Relaxed crystal structures

AgIn2 (I4/mcm), relaxed in PBE:
{"group": "I4/mcm", "cell": {"a": 6.992, "c": 5.733}, "sites": [["Ag", "4a", 0, 0, 0.25], ["In", "8h", 0.1547, 0.6547, 0]]}

Ni2B (I4/mcm), relaxed in PBE:
{"group": "I4/mcm", "cell": {"a": 4.973, "c": 4.268}, "sites": [["B", "4a", 0, 0, 0.25], ["Ni", "8h", 0.1697, 0.6697, 0]]}

W2B (I4/mcm), relaxed in PBE:
{"group": "I4/mcm", "cell": {"a": 5.581, "c": 4.788}, "sites": [["B", "4a", 0, 0, 0.25], ["W", "8h", 0.1701, 0.6701, 0]]}

VSb2 (I4/mcm), relaxed in PBE:
{"group": "I4/mcm", "cell": {"a": 6.606, "c": 5.599}, "sites": [["V", "4a", 0, 0, 0.25], ["Sb", "8h", 0.1569, 0.6569, 0]]}

Re2B (I4/mcm), relaxed in PBE:
{"group": "I4/mcm", "cell": {"a": 5.515, "c": 4.607}, "sites": [["B", "4a", 0, 0, 0.25], ["Re", "8h", 0.1657, 0.6657, 0]]}

Ir2Be (I4/mcm), relaxed in PBE:
{"group": "I4/mcm", "cell": {"a": 5.761, "c": 4.432}, "sites": [["Be", "4a", 0, 0, 0.25], ["Ir", "8h", 0.1572, 0.6572, 0]]}

Pt2Be (I4/mcm), relaxed in PBE:
{"group": "I4/mcm", "cell": {"a": 5.679, "c": 4.816}, "sites": [["Be", "4a", 0, 0, 0.25], ["Pt", "8h", 0.1662, 0.6662, 0]]}

Au2Be (I4/mcm), relaxed in PBE:
{"group": "I4/mcm", "cell": {"a": 5.713, "c": 5.405}, "sites": [["Be", "4a", 0, 0, 0.25], ["Au", "8h", 0.176, 0.676, 0]]}

Cu2Be (I4/mcm), relaxed in PBE:
{"group": "I4/mcm", "cell": {"a": 5.341, "c": 4.437}, "sites": [["Be", "4a", 0, 0, 0.25], ["Cu", "8h", 0.1626, 0.6626, 0]]}

Mn2B (I4/mcm), relaxed in PBE:
{"group": "I4/mcm", "cell": {"a": 5.065, "c": 4.14}, "sites": [["B", "4a", 0, 0, 0.25], ["Mn", "8h", 0.1601, 0.6601, 0]]}

Mn2B (I4/mcm), no spin, relaxed in PBE:
{"group": "I4/mcm", "cell": {"a": 5.056, "c": 4.108}, "sites": [["B", "4a", 0, 0, 0.25], ["Mn", "8h", 0.1592, 0.6592, 0]]}

Cr2B (I4/mcm), relaxed in PBE:
{"group": "I4/mcm", "cell": {"a": 5.133, "c": 4.277}, "sites": [["B", "4a", 0, 0, 0.25], ["Cr", "8h", 0.166, 0.666, 0]]}

Pd2B (I4/mcm), relaxed in PBE:
{"group": "I4/mcm", "cell": {"a": 5.415, "c": 4.898}, "sites": [["B", "4a", 0, 0, 0.25], ["Pd", "8h", 0.1769, 0.6769, 0]]}
